Relaxed crystal structures

CaCu3Ga2Ru2O12 (C2/m), relaxed in r2SCAN:
{"group": "C2/m", "cell": {"a": 10.427, "b": 7.315, "c": 7.384, "beta": 134.8}, "sites": [["Ca", "2a", 0, 0, 0], ["Cu", "2b", 0, 0.5, 0], ["Cu", "2c", 0, 0, 0.5], ["Cu", "2d", 0, 0.5, 0.5], ["Ga", "4f", 0.25, 0.25, 0.5], ["Ru", "4e", 0.25, 0.25, 0], ["O", "4i", 0.1752, 0, 0.4802], ["O", "4i", 0.1736, 0, 0.8676], ["O", "8j", 0.0039, 0.3072, 0.8299], ["O", "8j", 0.1922, 0.3238, 0.696]]}

CaCu3Fe4O12 (Im-3), relaxed in r2SCAN:
{"group": "Im-3", "cell": {"a": 7.236}, "sites": [["Ca", "2a", 0, 0, 0], ["Cu", "6b", 0, 0.5, 0.5], ["Fe", "8c", 0.25, 0.25, 0.25], ["O", "24g", 0, 0.3049, 0.1794]]}

CaFe2O4 (Fd-3m), relaxed in r2SCAN:
{"group": "Fd-3m", "origin": 2, "cell": {"a": 8.784}, "sites": [["Ca", "8a", 0.125, 0.125, 0.125], ["Fe", "16d", 0.5, 0.5, 0.5], ["O", "32e", 0.2683, 0.2683, 0.2683]]}

Na3CaCoFe3O8 (P1), relaxed in r2SCAN:
{"group": "P1", "cell": {"a": 5.75, "b": 7.087, "c": 5.335, "alpha": 89.93, "beta": 90.17, "gamma": 89.91}, "sites": [["Ca", "1a", 0.425, 0.125, 0.5], ["Na", "1a", 0.5895, 0.8656, 0.9982], ["Na", "1a", 0.9213, 0.3904, 0.4905], ["Na", "1a", 0.0891, 0.6193, 0.9931], ["Fe", "1a", 0.0715, 0.1285, 0.0081], ["Fe", "1a", 0.9345, 0.8726, 0.513], ["Fe", "1a", 0.434, 0.6257, 0.5122], ["Co", "1a", 0.58, 0.3708, 0.0039], ["O", "1a", 0.3899, 0.145, 0.9278], ["O", "1a", 0.6161, 0.8456, 0.4324], ["O", "1a", 0.9012, 0.3388, 0.922], ["O", "1a", 0.1203, 0.6687, 0.4264], ["O", "1a", 0.0534, 0.0932, 0.3621], ["O", "1a", 0.9573, 0.9107, 0.8548], ["O", "1a", 0.5428, 0.4045, 0.3643], ["O", "1a", 0.4567, 0.5919, 0.8513]]}

Na3CaCoFe3O8 (P-4), relaxed in r2SCAN:
{"group": "P-4", "cell": {"a": 5.12, "c": 8.174}, "sites": [["Ca", "1a", 0, 0, 0], ["Co", "1c", 0.5, 0.5, 0], ["Na", "1d", 0.5, 0.5, 0.5], ["Na", "2g", 0, 0.5, 0.26], ["Fe", "1b", 0, 0, 0.5], ["Fe", "2g", 0, 0.5, 0.7488], ["O", "4h", 0.3097, 0.24, 0.1257], ["O", "4h", 0.7504, 0.1764, 0.3756]]}

CaZn7Fe2O10 (Cm), relaxed in r2SCAN:
{"group": "Cm", "cell": {"a": 5.767, "b": 16.445, "c": 5.217, "beta": 90.46}, "sites": [["Ca", "2a", 0, 0, 0], ["Zn", "4b", -0.0112, 0.2065, 0.0065], ["Zn", "4b", -0.0016, 0.3968, 0.0065], ["Zn", "2a", 0.3457, 0, 0.5119], ["Fe", "4b", 0.3169, 0.1968, 0.4992], ["Zn", "4b", 0.3276, 0.3968, 0.5128], ["O", "2a", 0.0018, 0, 0.4424], ["O", "4b", -0.0076, 0.2028, 0.3922], ["O", "4b", 0.0022, 0.3995, 0.3891], ["O", "2a", 0.3701, 0, 0.888], ["O", "4b", 0.313, 0.1973, 0.8921], ["O", "4b", 0.3157, 0.3876, 0.8876]]}

CaZn9O10 (Cm), relaxed in r2SCAN:
{"group": "Cm", "cell": {"a": 5.686, "b": 16.489, "c": 5.227, "beta": 90.02}, "sites": [["Ca", "2a", 0, 0, 0], ["Zn", "4b", -0.0025, 0.2062, 0.0082], ["Zn", "4b", 0.0017, 0.3967, 0.0084], ["Zn", "2a", 0.3464, 0, 0.512], ["Zn", "4b", 0.3309, 0.1995, 0.508], ["Zn", "4b", 0.3301, 0.3957, 0.5108], ["O", "2a", -0.0001, 0, 0.441], ["O", "4b", 0.0001, 0.202, 0.3881], ["O", "4b", -0.001, 0.3992, 0.3884], ["O", "2a", 0.3754, 0, 0.8877], ["O", "4b", 0.3243, 0.1979, 0.8871], ["O", "4b", 0.3223, 0.387, 0.885]]}

Na3CaZnFe3O8 (P-4), relaxed in r2SCAN:
{"group": "P-4", "cell": {"a": 5.107, "c": 8.269}, "sites": [["Ca", "1a", 0, 0, 0], ["Zn", "1c", 0.5, 0.5, 0], ["Na", "1d", 0.5, 0.5, 0.5], ["Na", "2g", 0, 0.5, 0.2612], ["Fe", "1b", 0, 0, 0.5], ["Fe", "2g", 0, 0.5, 0.7469], ["O", "4h", 0.3067, 0.2395, 0.1285], ["O", "4h", 0.7496, 0.1759, 0.377]]}

Li4CaZnFe4O10 (P1), relaxed in r2SCAN:
{"group": "P1", "cell": {"a": 5.566, "b": 8.629, "c": 5.077, "alpha": 90.16, "beta": 90, "gamma": 108.66}, "sites": [["Ca", "1a", 0, 0, 0], ["Li", "1a", 0.6126, 0.2032, 0.0064], ["Li", "1a", 0.2024, 0.4077, 0.0081], ["Li", "1a", 0.1385, 0.5969, 0.5089], ["Li", "1a", 0.723, 0.7842, 0.5131], ["Zn", "1a", 0.3529, -0.007, 0.5155], ["Fe", "1a", 0.9431, 0.2109, 0.5228], ["Fe", "1a", 0.5308, 0.3935, 0.5121], ["Fe", "1a", 0.7939, 0.5794, 0.0137], ["Fe", "1a", 0.3959, 0.7843, 0.0176], ["O", "1a", 0.0058, 0.0084, 0.4578], ["O", "1a", 0.6129, 0.2042, 0.4025], ["O", "1a", 0.2113, 0.3888, 0.3991], ["O", "1a", 0.7835, 0.5766, 0.3812], ["O", "1a", 0.399, 0.7945, 0.3837], ["O", "1a", 0.3846, 0.9879, 0.9022], ["O", "1a", 0.9413, 0.2271, 0.8821], ["O", "1a", 0.5388, 0.3998, 0.8788], ["O", "1a", 0.1227, 0.6083, 0.9026], ["O", "1a", 0.7026, 0.76, 0.9031]]}

Li4CaZnFe4O10 (Cm), relaxed in r2SCAN:
{"group": "Cm", "cell": {"a": 5.724, "b": 16.199, "c": 5.011, "beta": 90.1}, "sites": [["Ca", "2a", 0, 0, 0], ["Zn", "2a", 0.3328, 0, 0.5158], ["Fe", "4b", 0.0148, 0.3939, 0.0237], ["Fe", "4b", 0.3298, 0.2019, 0.526], ["Li", "4b", -0.0017, 0.2056, 0.0195], ["Li", "4b", 0.3436, 0.3963, 0.5272], ["O", "2a", 0.0055, 0, 0.4641], ["O", "2a", 0.3973, 0, 0.915], ["O", "4b", 0.0199, 0.211, 0.4174], ["O", "4b", 0.9861, 0.3954, 0.4001], ["O", "4b", 0.3297, 0.1917, 0.8954], ["O", "4b", 0.3129, 0.3842, 0.9142]]}

Li4CaZnFe4O10 (P1), relaxed in r2SCAN:
{"group": "P1", "cell": {"a": 5.644, "b": 7.579, "c": 6.028, "alpha": 77.14, "beta": 91, "gamma": 112.34}, "sites": [["Ca", "1a", 0, 0, 0], ["Fe", "1a", 0.6189, 0.2293, 0.8084], ["Li", "1a", 0.2031, 0.4265, 0.5977], ["Fe", "1a", 0.7928, 0.6165, 0.4317], ["Li", "1a", 0.4054, 0.8089, 0.2139], ["Li", "1a", 0.4401, 0.2217, 0.3197], ["Fe", "1a", 0.0403, 0.4316, 0.1137], ["Li", "1a", 0.6107, 0.5971, 0.933], ["Fe", "1a", 0.256, 0.817, 0.697], ["Zn", "1a", 0.8325, 0.0339, 0.4888], ["O", "1a", 0.0915, 0.1992, 0.2399], ["O", "1a", 0.6956, 0.3623, 0.042], ["O", "1a", 0.2593, 0.5751, 0.848], ["O", "1a", 0.9053, 0.7889, 0.6444], ["O", "1a", 0.4716, 0.9637, 0.4383], ["O", "1a", 0.5246, 0.3807, 0.5645], ["O", "1a", 0.0823, 0.5795, 0.3329], ["O", "1a", 0.6833, 0.7343, 0.1773], ["O", "1a", 0.3663, 0.9754, 0.9103], ["O", "1a", 0.9066, 0.1932, 0.7154]]}

Li2CaZn5Fe2O10 (P1), relaxed in r2SCAN:
{"group": "P1", "cell": {"a": 5.579, "b": 8.693, "c": 5.192, "alpha": 90.02, "beta": 89.72, "gamma": 108.54}, "sites": [["Ca", "1a", 0, 0, 0], ["Zn", "1a", 0.5975, 0.2081, 0.0109], ["Fe", "1a", 0.2107, 0.4184, 0.0091], ["Zn", "1a", 0.7939, 0.5905, 0.0074], ["Li", "1a", 0.4017, 0.7989, 0.0041], ["Zn", "1a", 0.3605, 0.0051, 0.5177], ["Zn", "1a", 0.9337, 0.2157, 0.5069], ["Li", "1a", 0.5354, 0.4006, 0.5046], ["Zn", "1a", 0.1398, 0.6078, 0.5068], ["Fe", "1a", 0.725, 0.793, 0.5139], ["O", "1a", 0.9916, 0.9969, 0.449], ["O", "1a", 0.6018, 0.2044, 0.387], ["O", "1a", 0.199, 0.4085, 0.3736], ["O", "1a", 0.8074, 0.6126, 0.3861], ["O", "1a", 0.4125, 0.8014, 0.3889], ["O", "1a", 0.3792, 1.0029, 0.8905], ["O", "1a", 0.9496, 0.2364, 0.8872], ["O", "1a", 0.5199, 0.4018, 0.8899], ["O", "1a", 0.1331, 0.6009, 0.8876], ["O", "1a", 0.7127, 0.7753, 0.8703]]}
